Relaxed point defects in YPd2Al3 (P6/mmm)

Each is one defect in a periodic cell, named by the atoms that it adds and removes. Nearby atoms may have rearranged, and its site needn't be the most stable one. Unless it was free, the lattice is the bulk crystal's, which may come from another functional.

One interstitial He atom (Al9HePd6Y3), relaxed in r2SCAN with the lattice free:
19
Lattice="2.7051 -4.6855 -4.1917 2.7053 4.6859 8.3832 -5.4106 0.0001 8.3832" pbc="T T T"
Pd 0.101 -3.002 -0.11
Al 1.45 -2.341 2.037
He 0.16 0.156 1.986
Pd -0.015 -3.008 4.095
Pd -2.609 -1.51 4.096
Pd 2.743 -1.408 4.068
Y 0.039 0.087 4.303
Al -1.236 -2.13 6.233
Al -2.669 0.098 6.182
Al 2.68 0.09 6.225
Al 1.4 2.421 6.173
Pd -2.716 -1.504 8.274
Y 0.054 0.095 8.274
Al -2.518 0.091 10.314
Al 1.363 2.372 10.323
Al -1.294 2.441 10.37
Y 0.04 0.087 12.244
Pd -2.668 1.588 12.452
Al -1.358 2.522 14.51
